Relaxed point defects in Bi2SiSe4 (R-3m)

Each is one defect in a periodic cell, named by the atoms that it adds and removes. Nearby atoms may have rearranged, and its site needn't be the most stable one. Unless it was free, the lattice is the bulk crystal's, which may come from another functional.

One interstitial Bi atom (Bi15Se28Si7, charge -2, atomic moments summing to 0.7 μB), relaxed in r2SCAN+rVV10:
50
Lattice="-10.1352 3.5109 0 -2.027 10.5328 0 0 -4.6813 -13.0034" pbc="T T T"
Si -6.278 -0.868 -12.917
Se -9.808 3.96 -11.86
Se -6.08 3.456 -11.767
Se -8.26 0.089 -11.662
Se -4.377 0.119 -11.654
Se -1.86 3.412 -11.715
Se -8.105 7.218 -11.731
Se -4.035 6.665 -11.65
Bi -1.341 -1.124 -10.189
Bi -10.137 8.296 -9.776
Bi -3.986 4.443 -9.733
Bi -7.996 4.808 -9.664
Bi -6.285 1.19 -9.631
Bi -6.179 8.153 -9.401
Se -5.855 5.69 -8.062
Se -4.258 2.237 -7.999
Se -9.654 6.162 -8.014
Se -8.364 9.545 -7.969
Bi -1.833 0.947 -7.865
Se -7.928 2.66 -7.89
Se -2.058 5.31 -7.946
Bi -0.161 -2.445 -7.667
Se -2.847 -1.578 -7.127
Se -10.195 3.401 -5.168
Se -2.009 3.404 -5.198
Se -8.07 7.101 -5.239
Se -10.11 10.66 -5.171
Se -4.239 0.182 -5.059
Se -6.107 3.536 -5.135
Se -3.969 6.818 -5.072
Bi -8.134 4.712 -3.626
Bi -10.104 8.195 -3.59
Bi -6.085 8.216 -3.567
Bi -2.056 1.17 -3.493
Bi -3.986 4.593 -3.479
Bi -1.979 8.111 -3.466
Bi -6.133 1.302 -3.436
Se -8.258 2.525 -1.663
Se -6.097 5.894 -1.711
Se -8.049 9.322 -1.739
Se -2.032 5.699 -1.555
Se -10.235 5.982 -1.589
Se -4.066 9.333 -1.593
Se -3.902 2.301 -1.461
Si -2.012 3.477 -0.357
Si -4.323 6.805 -0.109
Si -8.164 7.326 -0.142
Si -5.775 10.467 -0.094
Si -2.105 10.282 0
Si -9.949 10.828 -0.041

One interstitial Si atom (Bi14Se28Si8, charge +2), loosely relaxed in r2SCAN+rVV10:
50
Lattice="-10.1352 3.5109 0 -2.027 10.5328 0 0 -4.6813 -13.0034" pbc="T T T"
Si -8.064 2.588 -12.997
Si -5.898 5.738 -12.965
Si -6.243 -1.02 -12.892
Si -2.034 5.602 -12.884
Si -9.879 5.958 -12.93
Si -2.034 -1.142 -11.455
Se -4.277 0.124 -11.481
Se -6.072 3.507 -11.544
Se -1.994 3.47 -11.461
Se -9.901 3.634 -11.516
Se -4.024 6.789 -11.467
Se -8.074 7.076 -11.475
Se -8.157 -0.026 -11.448
Bi -10.158 8.191 -9.548
Bi -6.165 1.138 -9.368
Bi -4.027 4.625 -9.378
Bi -8.127 4.748 -9.39
Bi -2.061 1.109 -9.26
Bi -10.193 1.196 -9.278
Bi -6.072 8.198 -9.266
Se -4.083 2.287 -7.756
Se -8.144 2.394 -7.776
Se -2.007 5.836 -7.811
Se -10.131 5.856 -7.793
Se -6.03 5.854 -7.767
Se -8.142 9.358 -7.79
Se -2.04 -1.196 -7.585
Se -4.112 -0.005 -5.165
Se -6.118 3.514 -5.164
Se -2.031 3.492 -5.163
Se -8.094 6.998 -5.161
Se -4.034 7.045 -5.156
Se -10.131 10.575 -5.178
Se -10.124 3.483 -5.144
Bi -2.054 1.145 -3.575
Bi -6.105 1.169 -3.58
Bi -8.069 4.659 -3.56
Bi -4.053 4.721 -3.567
Bi -10.091 8.182 -3.581
Bi -1.984 8.227 -3.557
Bi -6.058 8.186 -3.527
Se -8.111 2.356 -1.496
Se -3.949 2.398 -1.492
Se -2.04 5.725 -1.507
Se -10.252 5.933 -1.504
Se -6.076 5.866 -1.526
Se -4.072 9.345 -1.476
Se -8.102 9.374 -1.503
Si -2.031 3.513 -0.78
Si -4.242 6.979 -0.006

One interstitial Si atom (Bi14Se28Si8, charge +4), loosely relaxed in r2SCAN+rVV10:
50
Lattice="-10.1352 3.5109 0 -2.027 10.5328 0 0 -4.6813 -13.0034" pbc="T T T"
Si -8.042 2.539 -12.967
Si -9.974 5.653 -12.916
Si -6.306 5.82 -12.911
Si -11.24 8.832 -12.615
Se -4.029 0.066 -11.56
Se -4.165 7.064 -11.573
Se -10.096 3.531 -11.494
Se -6.14 3.516 -11.505
Se -1.858 3.482 -11.469
Se -8.08 6.962 -11.476
Se -8.014 -0.153 -11.417
Bi -10.106 1.135 -9.491
Bi -8.113 4.65 -9.46
Bi -4.043 4.701 -9.496
Bi -1.96 1.1 -9.31
Bi -6.044 1.189 -9.332
Bi -10.123 8.123 -9.27
Bi -6.16 8.196 -9.348
Se -6.036 5.848 -7.853
Se -1.975 -1.218 -7.802
Se -8.099 2.299 -7.827
Se -4.039 2.395 -7.819
Se -2.044 5.878 -7.841
Se -10.107 5.771 -7.721
Se -8.082 9.359 -7.722
Se -4.078 0.003 -5.291
Se -2.051 3.589 -5.29
Se -10.115 3.486 -5.171
Se -6.121 3.514 -5.16
Se -8.119 6.968 -5.191
Se -4.059 7.062 -5.184
Se -10.183 10.581 -5.207
Bi -5.996 1.168 -3.667
Bi -2.037 1.237 -3.744
Bi -6.112 8.177 -3.681
Bi -10.202 8.264 -3.702
Bi -4.045 4.713 -3.552
Bi -8.115 4.66 -3.52
Bi -2.055 8.23 -3.521
Se -4.145 9.517 -1.596
Se -4.08 2.397 -1.537
Se -6.019 5.844 -1.51
Se -2.062 5.832 -1.522
Se -10.3 5.879 -1.547
Se -8.13 9.299 -1.458
Se -7.993 2.298 -1.442
Si -0.918 0.53 -0.4
Si -5.855 3.545 -0.107
Si -2.183 3.711 -0.099
Si -4.123 6.829 -0.047

One interstitial Si atom (Bi14Se28Si8, charge -2), loosely relaxed in r2SCAN+rVV10:
50
Lattice="-10.1352 3.5109 0 -2.027 10.5328 0 0 -4.6813 -13.0034" pbc="T T T"
Si -2.193 -1.126 -12.918
Si -6.042 -0.856 -12.945
Si -6.477 5.749 -12.94
Si -8.227 2.418 -12.849
Si -10.588 6.04 -12.81
Se -7.996 0.035 -11.569
Se -3.919 6.838 -11.52
Se -10.082 3.349 -11.432
Se -6.211 3.602 -11.41
Se -8.169 6.993 -11.445
Se -3.842 -0.15 -11.343
Se -2.046 3.32 -11.153
Bi -10.139 1.106 -9.488
Bi -6.09 1.182 -9.517
Bi -8.183 4.681 -9.492
Bi -6.075 8.079 -9.527
Bi -4.128 4.67 -9.399
Bi -10.176 8.148 -9.42
Bi -1.997 1.085 -9.296
Se -8.029 2.282 -7.886
Se -7.991 9.411 -7.937
Se -1.965 -1.387 -7.775
Se -4.013 2.264 -7.802
Se -6.135 5.764 -7.811
Se -2.019 5.798 -7.804
Se -10.107 5.912 -7.732
Se -8.303 7.367 -5.374
Se -5.939 3.443 -5.272
Se -4.273 6.951 -5.289
Se -3.835 0.01 -5.101
Se -1.991 3.588 -5.071
Se -10.111 3.585 -5.031
Se -10.134 10.823 -5.047
Bi -8.028 4.924 -3.883
Bi -6.207 8.223 -3.737
Bi -5.886 1.182 -3.579
Bi -4.07 4.726 -3.627
Bi -10.19 8.38 -3.541
Bi -2.119 8.287 -3.413
Bi -1.848 1.301 -3.067
Se -7.419 3.001 -1.791
Se -9.767 6.129 -1.721
Se -8.121 9.481 -1.503
Se -3.947 2.437 -1.413
Se -2.167 5.81 -1.326
Se -5.916 5.891 -1.335
Se -4.424 8.941 -1.335
Si -11.357 12.674 -0.949
Si -0.931 0.139 -0.661
Si -4.154 6.887 -0.056

One interstitial Si atom (Bi14Se28Si8, charge -4), loosely relaxed in r2SCAN+rVV10:
50
Lattice="-10.1352 3.5109 0 -2.027 10.5328 0 0 -4.6813 -13.0034" pbc="T T T"
Si -2.487 -1.006 -12.757
Si -10.01 5.969 -12.83
Se -4.189 0.38 -11.799
Se -6.098 3.464 -11.685
Se -1.888 3.479 -11.672
Se -3.984 6.325 -11.651
Se -8.112 -0.059 -11.647
Se -10.001 3.714 -11.628
Se -8.113 7.165 -11.544
Si -2.732 -2.191 -10.724
Bi -10.275 1.214 -9.647
Bi -10.192 8.141 -9.585
Bi -8.083 4.781 -9.478
Bi -2.29 0.692 -9.374
Bi -6.142 1.127 -9.385
Bi -4.116 4.437 -9.375
Bi -5.7 8.615 -8.21
Se -2.158 5.868 -8.028
Se -7.982 2.444 -7.947
Se -10.014 5.964 -7.917
Se -6.015 5.558 -7.795
Se -8.493 9.485 -7.824
Se -4.018 2.148 -7.723
Se -1.107 -1.001 -7.466
Se -4.049 0.004 -5.18
Se -2.023 3.589 -5.2
Se -4.047 7.022 -5.163
Se -8.12 7.089 -5.168
Se -6.082 3.478 -5.102
Se -10.181 10.658 -5.118
Se -10.032 3.727 -4.993
Bi -6.075 8.228 -3.553
Bi -6.034 1.226 -3.538
Bi -4.015 4.691 -3.485
Bi -10.156 8.213 -3.499
Bi -2.035 8.18 -3.511
Bi -1.992 1.297 -3.447
Bi -8.098 4.816 -3.423
Se -2.058 5.977 -1.654
Se -4.128 9.502 -1.661
Se -8.021 2.38 -1.596
Se -10.123 5.946 -1.597
Se -5.999 5.928 -1.594
Se -8.104 9.315 -1.603
Se -4.036 2.414 -1.474
Si -4.165 6.998 -0.24
Si -8.218 7.29 -0.071
Si -5.91 10.317 -0.066
Si -6.257 3.458 -0.015
Si -11.944 13.873 -0.002

One interstitial Si atom (Bi14Se28Si8, charge +3, atomic moments summing to 0.6 μB), relaxed in r2SCAN+rVV10:
50
Lattice="-10.1352 3.5109 0 -2.027 10.5328 0 0 -4.6813 -13.0034" pbc="T T T"
Si -6.255 -1.125 -12.861
Si -9.981 6.042 -12.9
Si -12.076 9.172 -12.846
Si -2.04 -1.174 -11.642
Se -6.073 3.515 -11.538
Se -1.979 3.521 -11.463
Se -8.119 7.073 -11.458
Se -8.124 -0.049 -11.446
Se -4.139 0.09 -11.408
Se -10.066 3.496 -11.392
Se -3.999 6.929 -11.39
Bi -10.153 8.189 -9.469
Bi -10.133 1.145 -9.258
Bi -6.12 1.147 -9.327
Bi -2.03 1.186 -9.276
Bi -8.137 4.715 -9.339
Bi -4.039 4.66 -9.323
Bi -6.093 8.199 -9.289
Se -6.062 5.848 -7.756
Se -8.129 9.369 -7.766
Se -2.025 -1.161 -7.683
Se -4.069 2.32 -7.73
Se -8.099 2.38 -7.746
Se -2.012 5.81 -7.736
Se -10.111 5.866 -7.744
Se -4.113 -0.021 -5.175
Se -10.121 3.49 -5.186
Se -6.12 3.503 -5.181
Se -2.04 3.493 -5.157
Se -8.084 6.988 -5.163
Se -4.051 7.07 -5.184
Se -10.135 10.572 -5.196
Bi -2.052 1.118 -3.599
Bi -6.091 1.156 -3.612
Bi -8.08 4.677 -3.607
Bi -4.074 4.737 -3.606
Bi -10.09 8.194 -3.617
Bi -2.015 8.217 -3.616
Bi -6.062 8.193 -3.484
Se -3.965 2.397 -1.558
Se -2.052 5.752 -1.556
Se -10.231 5.928 -1.553
Se -6.117 5.89 -1.48
Se -4.09 9.324 -1.466
Se -8.068 9.371 -1.467
Se -8.103 2.326 -1.411
Si -2.033 3.52 -0.928
Si -4.237 7.041 -0.02
Si -8.012 7.182 -0.028
Si -5.997 10.366 -0.013

One interstitial Si atom (Bi14Se28Si8, charge -1, atomic moments summing to 0.6 μB), loosely relaxed in r2SCAN+rVV10:
50
Lattice="-10.1352 3.5109 0 -2.027 10.5328 0 0 -4.6813 -13.0034" pbc="T T T"
Si -2.191 -1.128 -12.953
Si -6.458 5.774 -12.968
Si -6.034 -0.846 -12.913
Si -8.212 2.445 -12.869
Si -10.538 5.94 -12.803
Se -7.976 0.04 -11.565
Se -3.863 6.846 -11.616
Se -8.215 7.004 -11.498
Se -3.881 -0.125 -11.351
Se -10.106 3.387 -11.423
Se -6.18 3.6 -11.413
Se -2.034 3.32 -11.191
Bi -10.13 1.117 -9.49
Bi -6.092 1.196 -9.527
Bi -8.162 4.693 -9.512
Bi -6.106 8.115 -9.509
Bi -4.112 4.659 -9.401
Bi -10.194 8.157 -9.442
Bi -2.009 1.113 -9.307
Se -8.06 2.312 -7.89
Se -8.002 9.393 -7.929
Se -1.987 -1.369 -7.812
Se -4.03 2.31 -7.798
Se -6.118 5.782 -7.826
Se -2.012 5.816 -7.811
Se -10.097 5.906 -7.765
Se -8.264 7.297 -5.369
Se -5.995 3.505 -5.244
Se -4.228 6.966 -5.249
Se -3.852 0.008 -5.113
Se -1.994 3.587 -5.087
Se -10.124 10.779 -5.075
Se -10.106 3.563 -5.006
Bi -8.063 4.919 -3.785
Bi -6.19 8.22 -3.728
Bi -5.909 1.19 -3.599
Bi -4.064 4.706 -3.608
Bi -10.181 8.348 -3.554
Bi -2.08 8.246 -3.398
Bi -1.863 1.274 -3.111
Se -7.415 2.968 -1.734
Se -9.851 6.139 -1.641
Se -8.161 9.51 -1.487
Se -3.949 2.407 -1.43
Se -2.16 5.803 -1.337
Se -5.92 5.886 -1.317
Se -4.42 8.952 -1.333
Si -11.321 12.632 -0.866
Si -0.896 0.129 -0.659
Si -4.169 6.903 -0.032

One interstitial Se atom (Bi14Se29Si7, charge +2), loosely relaxed in r2SCAN+rVV10:
50
Lattice="-10.1352 3.5109 0 -2.027 10.5328 0 0 -4.6813 -13.0034" pbc="T T T"
Si -4.331 2.221 -12.986
Si -9.883 5.915 -12.956
Si -6.278 -1.203 -12.882
Si -5.816 5.64 -12.908
Si -2.078 5.56 -12.75
Se -2.009 -0.399 -11.634
Se -4.543 0.037 -11.476
Se -6.069 3.439 -11.549
Se -9.637 3.561 -11.493
Se -8.126 7.047 -11.509
Se -8.15 -0.092 -11.445
Se -1.984 3.454 -11.407
Se -4.03 6.674 -11.416
Bi -10.157 1.188 -9.451
Bi -10.15 8.197 -9.529
Bi -4.02 4.648 -9.425
Bi -6.051 8.187 -9.408
Bi -8.123 4.747 -9.262
Bi -6.165 1.136 -9.246
Bi -2.106 1.26 -9.061
Se -2.002 5.902 -7.868
Se -6.008 5.917 -7.796
Se -8.077 9.295 -7.799
Se -2.026 -1.201 -7.725
Se -8.209 2.358 -7.739
Se -10.135 5.889 -7.674
Se -4.142 2.309 -7.594
Se -10.159 3.512 -5.194
Se -6.197 3.508 -5.153
Se -2.033 3.472 -5.159
Se -4.039 7.033 -5.206
Se -10.078 10.567 -5.195
Se -4.076 -0.028 -5.13
Se -8.06 6.953 -5.136
Bi -2.06 1.135 -3.56
Bi -6.11 1.163 -3.551
Bi -4.076 4.739 -3.607
Bi -10.075 8.185 -3.606
Bi -1.987 8.234 -3.647
Bi -8.11 4.64 -3.536
Bi -6.035 8.155 -3.501
Se -2.044 5.793 -1.702
Se -6.055 5.824 -1.556
Se -8.09 9.345 -1.527
Se -4.063 9.294 -1.454
Se -10.163 12.771 -1.527
Se -3.881 2.465 -1.399
Se -10.242 6.027 -1.395
Si -2.017 3.655 -0.846
Si -8.031 7.177 -0.075

One interstitial Se atom (Bi14Se29Si7, charge +4), loosely relaxed in r2SCAN+rVV10:
50
Lattice="-10.1352 3.5109 0 -2.027 10.5328 0 0 -4.6813 -13.0034" pbc="T T T"
Si -10.035 6.064 -12.969
Si -12.025 9.286 -12.706
Se -3.115 -1.362 -11.917
Se -4.025 1.019 -11.699
Se -10.004 3.63 -11.555
Se -6.268 3.568 -11.572
Se -8.069 6.966 -11.572
Se -8.102 -0.068 -11.454
Se -4.008 6.796 -11.491
Se -1.824 3.603 -11.424
Bi -10.17 1.089 -9.534
Bi -4.005 4.595 -9.454
Bi -10.109 8.202 -9.51
Bi -6.103 1.131 -9.402
Bi -2 1.117 -9.292
Bi -8.121 4.665 -9.158
Bi -6.068 8.075 -9.141
Se -2.025 5.816 -7.898
Se -8.144 2.252 -7.797
Se -4.008 2.294 -7.805
Se -8.054 9.397 -7.764
Se -1.984 -1.264 -7.731
Se -5.999 5.724 -7.668
Se -10.162 5.83 -7.725
Se -10.194 3.439 -5.308
Se -10.247 10.382 -5.268
Se -4.083 -0.055 -5.225
Se -6.13 3.49 -5.185
Se -4.047 6.895 -5.15
Se -8.134 6.976 -5.244
Se -2.145 3.394 -5.097
Bi -8.186 4.642 -3.779
Bi -2.015 8.143 -3.759
Bi -6.128 1.105 -3.596
Bi -2.151 1.087 -3.611
Bi -6.12 8.129 -3.602
Bi -10.168 8.167 -3.58
Bi -4.098 4.595 -3.452
Se -4.22 2.109 -1.73
Se -6.273 5.861 -1.557
Se -8.127 9.297 -1.559
Se -8.029 2.297 -1.466
Se -1.94 5.797 -1.505
Se -10.323 5.963 -1.331
Se -4.083 8.939 -1.323
Si -1.339 4.047 -0.175
Si -4.957 7.178 -0.172
Si -6.128 3.186 -0.129
Si -8.237 7.115 -0.053
Si -6.228 10.464 -0.105

One interstitial Se atom (Bi14Se29Si7, charge -2), loosely relaxed in r2SCAN+rVV10:
50
Lattice="-10.1352 3.5109 0 -2.027 10.5328 0 0 -4.6813 -13.0034" pbc="T T T"
Si -2.523 -1.575 -12.429
Si -6.295 6.285 -12.375
Se -4.104 0.498 -11.811
Se -3.513 6.689 -11.771
Se -1.994 3.417 -11.727
Se -8.642 6.715 -11.669
Se -7.984 -0.04 -11.643
Se -10.256 3.406 -11.606
Se -6.117 3.756 -11.516
Se -4.021 -2.432 -10.761
Bi -6.121 1.316 -9.685
Bi -10.076 1.11 -9.565
Bi -2.028 1.245 -9.584
Bi -8.231 4.6 -9.617
Bi -4.059 4.674 -9.597
Bi -10.124 8.247 -9.575
Se -8.093 2.28 -7.952
Se -4.032 2.316 -7.98
Se -10.166 5.936 -7.956
Se -8.281 9.568 -7.99
Se -1.643 -0.974 -7.899
Se -6.123 5.374 -7.853
Se -2.044 5.854 -7.923
Bi -5.993 8.103 -7.24
Se -2.058 3.591 -5.255
Se -3.956 -0.083 -5.206
Se -6.087 3.306 -5.181
Se -10.051 3.6 -5.237
Se -4.156 6.972 -5.156
Se -8.059 7.075 -5.154
Se -10.125 10.509 -5.178
Bi -1.951 1.212 -3.623
Bi -8.052 4.588 -3.568
Bi -10.16 8.247 -3.596
Bi -2.005 8.251 -3.575
Bi -6.09 1.13 -3.487
Bi -4.052 4.565 -3.519
Bi -6.045 8.256 -3.415
Se -8.008 2.255 -1.76
Se -2.187 5.942 -1.724
Se -3.854 9.553 -1.723
Se -4.008 2.338 -1.589
Se -10.02 5.842 -1.617
Se -6.132 5.835 -1.577
Se -8.188 9.206 -1.559
Si -10.026 3.565 -0.306
Si -8.264 7.065 -0.22
Si -3.884 7.132 -0.218
Si -5.969 3.876 -0.018
Si -10.281 10.335 -0.015

One interstitial Se atom (Bi14Se29Si7, charge +3, atomic moments summing to 0.6 μB), loosely relaxed in r2SCAN+rVV10:
50
Lattice="-10.1352 3.5109 0 -2.027 10.5328 0 0 -4.6813 -13.0034" pbc="T T T"
Si -6.335 -1.201 -12.894
Si -5.813 5.646 -12.909
Si -9.887 5.96 -12.944
Si -2.071 5.548 -12.735
Se -2.038 -0.47 -11.609
Se -4.556 0.011 -11.567
Se -8.168 -0.103 -11.46
Se -6.063 3.446 -11.549
Se -9.709 3.665 -11.527
Se -8.133 7.083 -11.537
Se -1.943 3.418 -11.419
Se -3.977 6.647 -11.409
Bi -10.145 8.19 -9.516
Bi -10.168 1.167 -9.428
Bi -4.028 4.628 -9.408
Bi -6.048 8.173 -9.366
Bi -6.133 1.134 -9.275
Bi -8.123 4.721 -9.261
Bi -2.082 1.252 -9.057
Se -2.008 5.905 -7.853
Se -8.181 2.344 -7.757
Se -6.006 5.894 -7.777
Se -8.066 9.304 -7.791
Se -2.024 -1.221 -7.71
Se -10.122 5.883 -7.669
Se -4.13 2.282 -7.594
Se -10.139 3.507 -5.181
Se -6.159 3.517 -5.175
Se -2.031 3.476 -5.159
Se -8.059 6.987 -5.159
Se -4.06 7.038 -5.187
Se -10.099 10.568 -5.201
Se -4.062 -0.041 -5.145
Bi -2.051 1.136 -3.561
Bi -6.103 1.168 -3.583
Bi -8.097 4.669 -3.585
Bi -4.07 4.731 -3.599
Bi -10.084 8.192 -3.6
Bi -1.993 8.23 -3.633
Bi -6.043 8.181 -3.497
Se -2.032 5.805 -1.64
Se -8.112 2.257 -1.535
Se -6.055 5.816 -1.521
Se -8.115 9.362 -1.505
Se -3.903 2.462 -1.402
Se -10.263 6.012 -1.391
Se -4.063 9.297 -1.447
Si -2.03 3.645 -0.845
Si -8.06 7.22 -0.072
Si -4.321 6.912 -0.006

One interstitial Se atom (Bi14Se29Si7, charge -1, atomic moments summing to 0.6 μB), loosely relaxed in r2SCAN+rVV10:
50
Lattice="-10.1352 3.5109 0 -2.027 10.5328 0 0 -4.6813 -13.0034" pbc="T T T"
Si -10.416 5.504 -12.99
Si -5.705 -1.046 -12.685
Si -2.445 -1.603 -12.557
Si -6.418 6.187 -12.614
Se -4.068 0.588 -11.782
Se -8.706 6.631 -11.81
Se -1.979 3.423 -11.712
Se -3.565 6.738 -11.709
Se -7.93 -0.077 -11.586
Se -10.284 3.441 -11.588
Se -6.059 3.716 -11.559
Se -4.226 -2.356 -11.03
Bi -10.005 1.058 -9.589
Bi -6.093 1.328 -9.648
Bi -8.207 4.604 -9.608
Bi -4.055 4.654 -9.596
Bi -10.117 8.214 -9.567
Bi -2.017 1.219 -9.525
Se -8.287 9.582 -7.99
Se -1.655 -1.051 -7.94
Se -8.076 2.328 -7.94
Se -4.023 2.347 -7.939
Se -6.092 5.471 -7.911
Se -10.111 5.893 -7.934
Se -1.999 5.851 -7.928
Bi -6.017 8.171 -7.148
Se -2.094 3.595 -5.278
Se -3.96 0.002 -5.241
Se -6.078 3.343 -5.186
Se -10.028 3.612 -5.221
Se -8.077 7.079 -5.155
Se -10.152 10.516 -5.185
Se -4.148 7.002 -5.109
Bi -1.967 1.194 -3.653
Bi -10.203 8.241 -3.625
Bi -6.119 1.133 -3.524
Bi -8.044 4.617 -3.54
Bi -4.08 4.593 -3.544
Bi -1.987 8.288 -3.527
Bi -6.079 8.244 -3.389
Se -8.025 2.286 -1.767
Se -2.148 5.944 -1.696
Se -3.899 9.548 -1.692
Se -4.015 2.333 -1.608
Se -9.995 5.803 -1.579
Se -6.062 5.98 -1.582
Se -8.277 9.214 -1.543
Si -8.161 7.005 -0.255
Si -9.987 3.563 -0.226
Si -3.993 7.222 -0.195

Bi in place of one Si atom (Bi15Se28Si6, charge +1), loosely relaxed in r2SCAN+rVV10:
49
Lattice="-10.1352 3.5109 0 -2.027 10.5328 0 0 -4.6813 -13.0034" pbc="T T T"
Si -8.077 2.432 -12.982
Si -10.056 5.758 -12.998
Si -6.181 5.844 -12.973
Se -4.044 0.002 -11.544
Se -10.108 3.529 -11.524
Se -6.094 3.508 -11.514
Se -8.079 7.001 -11.518
Se -8.02 0.045 -11.431
Se -2.017 3.413 -11.428
Se -4.128 7.061 -11.422
Bi -10.14 1.169 -9.474
Bi -8.12 4.685 -9.492
Bi -4.066 4.683 -9.489
Bi -10.148 8.191 -9.475
Bi -2.029 1.142 -9.396
Bi -6.082 1.194 -9.395
Bi -6.118 8.193 -9.4
Se -2.014 5.855 -7.87
Se -2.006 -1.207 -7.804
Se -8.097 2.358 -7.835
Se -4.02 2.358 -7.81
Se -10.125 5.845 -7.841
Se -6.074 5.848 -7.847
Se -8.129 9.374 -7.801
Se -4.029 -0.019 -5.209
Se -6.083 3.509 -5.163
Se -2.03 3.512 -5.17
Se -8.134 6.997 -5.2
Se -4.059 6.998 -5.176
Se -10.148 10.563 -5.206
Se -10.14 3.501 -5.142
Bi -6.04 1.165 -3.614
Bi -10.127 8.216 -3.616
Bi -6.072 8.163 -3.621
Bi -2.008 1.168 -3.541
Bi -8.09 4.674 -3.527
Bi -4.033 4.674 -3.523
Bi -2.015 8.191 -3.537
Se -8.031 2.29 -1.595
Se -10.143 5.946 -1.584
Se -4.134 9.31 -1.588
Se -4.072 2.355 -1.496
Se -6.059 5.845 -1.501
Se -2.042 5.824 -1.494
Se -8.117 9.358 -1.473
Si -5.971 3.536 -0.035
Si -2.094 3.599 -0.032
Si -4.091 6.933 -0.027
Bi -12.16 14.039 -0.007

Bi in place of one Si atom (Bi15Se28Si6, charge +3), loosely relaxed in r2SCAN+rVV10:
49
Lattice="-10.1352 3.5109 0 -2.027 10.5328 0 0 -4.6813 -13.0034" pbc="T T T"
Si -6.024 -1.146 -12.974
Si -10.093 5.785 -12.98
Se -2.162 -3.301 -11.613
Se -3.976 -0.034 -11.591
Se -6.074 3.483 -11.575
Se -8.152 6.977 -11.558
Se -7.992 0.076 -11.487
Se -1.94 3.395 -11.466
Se -10.162 3.532 -11.484
Bi -10.154 1.146 -9.469
Bi -8.119 4.681 -9.508
Bi -10.133 8.187 -9.467
Bi -1.998 1.133 -9.436
Bi -6.086 1.19 -9.385
Bi -4.043 4.661 -9.396
Bi -6.119 8.191 -9.392
Se -8.134 2.333 -7.869
Se -10.098 5.849 -7.854
Se -2.012 -1.213 -7.831
Se -4.045 2.398 -7.813
Se -2.012 5.839 -7.84
Se -6.061 5.852 -7.84
Se -8.111 9.381 -7.793
Se -4.044 -0.034 -5.24
Se -10.151 3.511 -5.184
Se -6.118 3.538 -5.203
Se -2.066 3.512 -5.164
Se -8.154 6.958 -5.178
Se -4.039 7.006 -5.192
Se -10.122 10.578 -5.2
Bi -6.045 1.172 -3.682
Bi -2.024 1.159 -3.553
Bi -8.115 4.67 -3.569
Bi -4.041 4.695 -3.584
Bi -10.139 8.225 -3.566
Bi -6.095 8.173 -3.617
Bi -2.024 8.215 -3.579
Se -4.168 9.315 -1.553
Se -2.053 5.79 -1.472
Se -10.23 5.979 -1.545
Se -8.119 9.353 -1.504
Se -10.04 12.693 -1.509
Se -3.908 2.411 -1.393
Se -6.163 5.903 -1.436
Si -2.107 3.584 -0.043
Si -4.107 6.956 -0.037
Si -8.004 7.096 -0.005
Si -6.14 10.519 -0.027
Bi -12.142 14.026 -0.024

Bi in place of one Si atom (Bi15Se28Si6, charge +2, atomic moments summing to 0.6 μB), loosely relaxed in r2SCAN+rVV10:
49
Lattice="-10.1352 3.5109 0 -2.027 10.5328 0 0 -4.6813 -13.0034" pbc="T T T"
Si -6.021 -1.153 -12.984
Si -10.085 5.794 -12.97
Se -4.015 -0.03 -11.569
Se -6.082 3.494 -11.553
Se -2.133 -3.374 -11.525
Se -7.986 0.044 -11.467
Se -10.139 3.536 -11.493
Se -8.124 7.005 -11.542
Se -1.98 3.412 -11.447
Bi -10.145 1.169 -9.487
Bi -8.124 4.68 -9.506
Bi -10.138 8.188 -9.472
Bi -2.003 1.14 -9.432
Bi -6.079 1.192 -9.395
Bi -4.049 4.674 -9.427
Bi -6.123 8.184 -9.393
Se -8.115 2.348 -7.861
Se -2.012 5.857 -7.861
Se -2.002 -1.209 -7.831
Se -4.03 2.385 -7.815
Se -10.109 5.842 -7.85
Se -6.071 5.846 -7.84
Se -8.119 9.383 -7.801
Se -4.044 -0.02 -5.234
Se -10.145 3.505 -5.169
Se -6.108 3.529 -5.183
Se -2.049 3.519 -5.167
Se -8.154 6.98 -5.19
Se -4.053 7.001 -5.188
Se -10.135 10.567 -5.205
Bi -6.045 1.171 -3.657
Bi -2.018 1.165 -3.553
Bi -8.11 4.668 -3.551
Bi -4.037 4.693 -3.552
Bi -10.135 8.223 -3.583
Bi -6.097 8.173 -3.623
Bi -2.028 8.199 -3.563
Se -8.023 2.244 -1.56
Se -10.214 5.958 -1.566
Se -4.15 9.308 -1.573
Se -3.988 2.373 -1.451
Se -2.065 5.804 -1.494
Se -6.116 5.889 -1.469
Se -8.104 9.355 -1.496
Bi -10.127 3.502 -0.022
Si -2.133 3.549 -0.048
Si -4.096 6.938 -0.046
Si -7.997 7.113 -0.002
Si -6.149 10.516 -0.017

Bi in place of one Se atom (Bi15Se27Si7, charge +1), loosely relaxed in r2SCAN+rVV10:
49
Lattice="-10.1352 3.5109 0 -2.027 10.5328 0 0 -4.6813 -13.0034" pbc="T T T"
Si -4.345 2.473 -12.965
Si -8.218 2.15 -12.793
Si -2.21 5.757 -12.833
Se -8.313 6.96 -11.639
Se -8.136 -0.012 -11.498
Se -4.171 -0.027 -11.459
Se -10.127 3.246 -11.46
Se -6.19 3.495 -11.461
Se -4.023 6.947 -11.492
Se -2.163 3.593 -11.397
Bi -6.128 1.138 -9.515
Bi -2.099 1.155 -9.521
Bi -4.138 4.64 -9.459
Bi -10.157 1.103 -9.402
Bi -8.194 4.615 -9.428
Bi -10.282 8.117 -9.422
Bi -6.172 8.208 -9.428
Se -2.098 -1.196 -7.874
Se -4.046 2.283 -7.879
Se -6.211 5.851 -7.861
Se -8.152 9.349 -7.863
Se -8.139 2.334 -7.806
Se -2.071 5.748 -7.777
Se -10.217 5.797 -7.828
Se -8.048 7.058 -5.3
Se -3.999 -0.011 -5.222
Se -10.09 3.581 -5.218
Se -5.964 3.596 -5.192
Se -3.996 7.051 -5.214
Se -1.996 3.487 -5.144
Se -10.144 10.516 -5.099
Bi -8.04 4.805 -3.758
Bi -6.032 8.174 -3.704
Bi -5.964 1.228 -3.6
Bi -1.945 1.164 -3.57
Bi -3.954 4.753 -3.595
Bi -1.942 8.16 -3.484
Bi -10.167 8.223 -3.427
Se -7.998 2.375 -1.595
Se -8.05 9.524 -1.556
Se -4.001 2.319 -1.5
Se -10.138 5.774 -1.462
Se -6.015 5.847 -1.504
Se -4.188 9.357 -1.44
Bi -1.807 5.969 -1.036
Si -9.624 10.907 -0.455
Si -6.033 10.599 -0.154
Si -1.747 3.258 -0.016
Si -5.93 3.654 -0.043
